Relaxed surfaces of MoTa2N5 (Cmcm)

Miller indices refer to the conventional cell with roughly a = 3.8 Å, b = 10.2 Å, c = 10.3 Å. A slab's termination, or an adsorbate's site, needn't be the most stable one. Unless it was free, the lattice is the bulk crystal's, which may come from another functional.

A (110) slab (12 Mo, 60 N and 24 Ta atoms), relaxed in r2SCAN+rVV10 with the first 32 atoms held:
96
Lattice="10.152 0 0 0 10.9278 0 0 0 24.3097" pbc="T T F"
N 0.752 5.279 11.049
N 4.324 5.279 11.049
N 0.752 10.743 11.049
N 4.324 10.743 11.049
N 7.614 0.487 11.301
N 7.614 5.951 11.301
Mo 2.538 0.89 11.452
Mo 2.538 6.354 11.452
Ta 5.687 1.479 11.674
Ta 9.541 1.479 11.674
Ta 5.687 6.943 11.674
Ta 9.541 6.943 11.674
N 1.234 2.302 11.983
N 3.842 2.302 11.983
N 1.234 7.766 11.983
N 3.842 7.766 11.983
N 6.31 3.216 12.327
N 8.918 3.216 12.327
N 6.31 8.68 12.327
N 8.918 8.68 12.327
Ta 0.611 4.039 12.636
Ta 4.465 4.039 12.636
Ta 0.611 9.503 12.636
Ta 4.465 9.503 12.636
Mo 7.614 4.628 12.857
Mo 7.614 10.092 12.857
N 2.538 5.031 13.009
N 2.538 10.495 13.009
N 5.828 0.239 13.261
N 9.4 0.239 13.261
N 5.828 5.703 13.261
N 9.4 5.703 13.261
N 0.813 1.387 7.427
N 4.263 1.387 7.427
N 0.813 6.851 7.427
N 4.263 6.851 7.427
N 7.614 2.077 7.694
N 7.614 7.541 7.694
Mo 2.538 2.165 8.004
Mo 2.538 7.629 8.004
Ta 5.707 2.737 8.128
Ta 9.521 2.737 8.128
Ta 5.707 8.201 8.128
Ta 9.521 8.201 8.128
N 1.275 3.75 8.319
N 3.801 3.75 8.319
N 1.275 9.214 8.319
N 3.801 9.214 8.319
N 6.276 4.661 8.632
N 8.952 4.661 8.632
N 6.276 10.124 8.633
N 8.952 10.124 8.633
Ta 0.597 5.394 8.954
Ta 4.479 5.394 8.954
Ta 0.597 10.858 8.954
Ta 4.479 10.858 8.954
Mo 7.614 0.594 9.152
Mo 7.614 6.058 9.152
N 2.538 1.122 9.489
N 2.538 6.585 9.489
N 5.79 1.729 9.687
N 9.438 1.729 9.687
N 5.789 7.193 9.687
N 9.439 7.193 9.687
N 0.713 3.789 14.622
N 4.363 3.789 14.622
N 0.714 9.253 14.622
N 4.362 9.253 14.622
N 7.614 4.397 14.821
N 7.614 9.86 14.821
Mo 2.538 4.924 15.158
Mo 2.538 10.388 15.158
Ta 5.673 0.124 15.355
Ta 9.555 0.124 15.355
Ta 5.673 5.588 15.355
Ta 9.555 5.588 15.355
N 1.2 0.858 15.677
N 3.876 0.858 15.677
N 1.2 6.321 15.677
N 3.876 6.321 15.677
N 6.351 1.768 15.991
N 8.877 1.768 15.991
N 6.351 7.232 15.991
N 8.877 7.232 15.991
Ta 0.631 2.781 16.182
Ta 4.445 2.781 16.182
Ta 0.631 8.245 16.182
Ta 4.445 8.245 16.182
Mo 7.614 3.353 16.305
Mo 7.614 8.817 16.305
N 2.538 3.441 16.616
N 2.538 8.905 16.616
N 5.889 4.131 16.883
N 9.339 4.131 16.883
N 5.889 9.595 16.882
N 9.339 9.595 16.882

A (023) slab (16 Mo, 80 N and 32 Ta atoms), relaxed in r2SCAN+rVV10 with the first 56 atoms held:
128
Lattice="3.8443 0 0 0 36.7967 0 0 0 25.9634" pbc="T T F"
N 0 6.69 10.919
N 1.922 25.088 10.919
N 0 14.726 11.111
N 1.922 33.124 11.111
Mo 0 8.668 11.174
Mo 1.922 27.066 11.174
N 0 2.564 11.268
Ta 1.922 14.145 11.326
N 1.922 20.963 11.268
Ta 0 32.544 11.326
Ta 0 4.799 11.423
Ta 1.922 23.197 11.423
Ta 1.922 2.14 11.718
Ta 0 20.538 11.718
Ta 1.922 11.191 11.816
Ta 0 29.589 11.816
N 1.922 4.374 11.874
N 0 22.772 11.874
N 0 10.61 12.03
Mo 0 16.669 11.967
N 1.922 29.009 12.03
Mo 1.922 35.067 11.967
N 1.922 0.248 12.222
N 0 18.647 12.222
N 1.922 16.093 12.348
N 0 34.491 12.348
N 1.922 12.942 12.869
N 0 31.34 12.869
N 0 8.129 13.094
N 1.922 26.527 13.094
N 0 4.978 13.615
N 1.922 23.376 13.615
N 1.922 2.424 13.742
N 0 20.823 13.742
N 1.922 10.461 13.933
N 0 28.859 13.933
Mo 1.922 4.402 13.996
Mo 0 22.801 13.996
Ta 0 9.88 14.148
N 0 16.697 14.09
Ta 1.922 28.278 14.148
N 1.922 35.095 14.09
Ta 1.922 0.533 14.245
Ta 0 18.931 14.245
Ta 1.922 16.272 14.54
Ta 0 34.671 14.54
Ta 0 6.926 14.638
Ta 1.922 25.324 14.638
N 0 0.108 14.696
N 1.922 18.507 14.696
Mo 1.922 12.403 14.789
Mo 0 30.802 14.789
N 1.922 6.345 14.853
N 0 24.743 14.853
N 1.922 14.381 15.044
N 0 32.78 15.044
N 0 16.763 7.538
N 1.922 35.161 7.538
N 1.922 10.964 7.923
N 0 29.362 7.923
N 0 13.31 8.096
N 1.922 31.708 8.096
N 0 0.764 8.258
N 1.922 19.162 8.258
N 1.922 6.951 8.365
Mo 1.922 12.684 8.419
N 0 25.35 8.365
Mo 0 31.082 8.419
Ta 0 18.366 8.536
Ta 1.922 36.764 8.536
Ta 1.922 9.103 8.714
Ta 0 27.502 8.714
N 0 8.689 8.884
Ta 0 15.413 8.891
N 1.922 27.087 8.884
Ta 1.922 33.812 8.891
Ta 0 6.51 8.961
Ta 1.922 24.908 8.961
N 0 4.481 9.232
N 1.922 14.877 9.237
N 1.922 22.88 9.232
N 0 33.276 9.237
Mo 0 2.522 9.287
Mo 1.922 20.921 9.287
N 1.922 2.016 9.61
N 0 20.415 9.61
N 0 17.204 10.104
N 1.922 35.603 10.104
N 1.922 12.356 10.268
N 0 30.754 10.268
N 1.922 9.31 10.663
N 0 27.709 10.663
N 0 11.761 15.3
N 1.922 30.159 15.3
N 0 8.715 15.695
N 1.922 27.113 15.695
N 1.922 3.867 15.859
N 0 22.265 15.859
N 1.922 0.656 16.353
N 0 19.055 16.353
Mo 0 0.15 16.676
N 0 6.194 16.726
N 1.922 16.59 16.732
Mo 1.922 18.549 16.676
N 1.922 24.592 16.726
N 0 34.988 16.732
Ta 1.922 14.561 17.002
Ta 0 32.96 17.002
Ta 1.922 5.658 17.073
N 1.922 12.382 17.08
Ta 0 24.056 17.073
N 0 30.78 17.08
Ta 0 11.967 17.25
Ta 1.922 30.366 17.25
Ta 1.922 2.705 17.428
Ta 0 21.104 17.428
Mo 0 8.387 17.544
Mo 1.922 26.785 17.544
N 0 14.119 17.599
N 1.922 32.518 17.599
N 0 1.909 17.706
N 1.922 20.307 17.706
N 1.922 7.761 17.867
N 0 26.16 17.867
N 0 10.107 18.04
N 1.922 28.506 18.04
N 1.922 4.308 18.425
N 0 22.706 18.425

A (011) slab (8 Mo, 40 N and 16 Ta atoms, net moment 2.1 μB), relaxed in r2SCAN+rVV10 with the first 27 atoms held:
64
Lattice="3.8443 0 0 0 14.4119 0 0 0 29.1345" pbc="T T F"
Ta 0 0.54 11.863
N 1.922 6.683 12.04
N 0 9.134 12.405
Ta 1.922 8.607 12.73
N 0 13.196 12.727
Mo 0 11.207 12.864
N 1.922 3.695 13.168
N 1.922 10.717 13.351
Mo 0 3.205 13.654
N 0 1.216 13.791
Ta 1.922 5.805 13.789
N 0 5.278 14.113
N 1.922 7.729 14.479
Ta 0 13.872 14.656
N 0 11.65 14.941
N 1.922 13.543 15.181
Ta 1.922 11.322 15.466
N 0 3.053 15.642
N 1.922 5.504 16.008
Ta 0 4.976 16.332
N 1.922 9.566 16.33
Mo 1.922 7.576 16.467
N 0 0.065 16.77
N 0 7.086 16.954
Mo 1.922 13.987 17.257
Ta 0 2.175 17.392
N 1.922 11.997 17.394
N 1.922 6.87 7.391
Ta 0 6.602 7.747
N 0 4.649 7.839
Ta 1.922 4.308 8.455
N 0 10.469 8.481
N 1.922 12.948 8.694
N 1.922 2.385 8.996
Ta 0 12.259 9.134
Mo 1.922 0.458 9.392
N 0 7.235 9.615
N 0 0.021 9.794
Mo 1.922 6.764 10.026
Ta 0 9.514 10.129
N 1.922 4.836 10.361
N 1.922 8.924 10.474
N 0 11.411 10.898
Ta 1.922 3.036 11.04
N 1.922 0.813 11.361
N 0 2.733 11.559
N 1.922 1.655 17.611
N 0 4.132 18.072
Ta 1.922 10.244 18.21
N 1.922 7.927 18.645
N 0 9.838 18.586
N 1.922 13.84 19.164
Ta 0 7.699 19.294
N 0 1.841 19.525
Ta 1.922 1.439 20.001
Mo 0 4.118 19.953
N 0 5.879 20.122
N 1.922 10.891 20.231
N 1.922 3.584 20.385
Mo 0 10.465 20.477
N 0 8.761 21.009
Ta 1.922 13.056 20.972
N 0 12.371 21.355
N 1.922 0.429 21.596

A (001) slab (8 Mo, 40 N and 16 Ta atoms), relaxed in r2SCAN+rVV10 with the first 36 atoms held:
64
Lattice="3.8443 0 0 0 10.2293 0 0 0 35.2041" pbc="T T F"
Mo 0 1.997 12.526
N 1.922 2.687 12.526
Mo 1.922 7.112 12.526
N 0 7.802 12.526
N 0 0.488 13.83
N 1.922 5.603 13.83
N 0 3.145 14.312
N 1.922 8.259 14.312
Ta 1.922 3.747 14.453
Ta 0 8.862 14.453
Ta 0 1.367 15.675
Ta 1.922 6.482 15.675
N 1.922 1.97 15.816
N 0 7.085 15.816
N 1.922 4.627 16.298
N 0 9.741 16.298
N 0 2.427 17.602
Mo 1.922 3.118 17.602
N 1.922 7.542 17.602
Mo 0 8.232 17.602
N 1.922 4.627 18.906
N 0 9.741 18.906
N 1.922 1.97 19.388
N 0 7.085 19.388
Ta 0 1.367 19.529
Ta 1.922 6.482 19.529
Ta 1.922 3.747 20.751
Ta 0 8.862 20.751
N 0 3.145 20.892
N 1.922 8.259 20.892
N 0 0.488 21.374
N 1.922 5.603 21.374
Mo 0 1.997 22.678
N 1.922 2.687 22.678
Mo 1.922 7.112 22.678
N 0 7.802 22.678
N 1.922 7.799 7.445
Mo 0 8.243 7.825
N 1.922 4.789 8.715
N 0 9.801 8.673
N 1.922 1.926 9.139
Ta 1.922 6.57 9.258
Ta 0 1.506 9.495
N 0 7.154 9.481
Ta 1.922 3.844 10.354
N 0 3.212 10.676
N 1.922 8.39 10.821
Ta 0 8.862 10.786
N 0 0.543 11.195
N 1.922 5.674 11.229
N 0 0.56 23.975
N 1.922 5.658 24.009
N 0 3.276 24.382
Ta 1.922 3.748 24.418
N 1.922 8.327 24.528
Ta 0 8.959 24.85
N 1.922 2.039 25.722
Ta 1.922 6.621 25.709
Ta 0 1.456 25.947
N 0 7.041 26.064
N 1.922 4.686 26.531
N 0 9.904 26.49
Mo 1.922 3.128 27.379
N 0 2.685 27.758
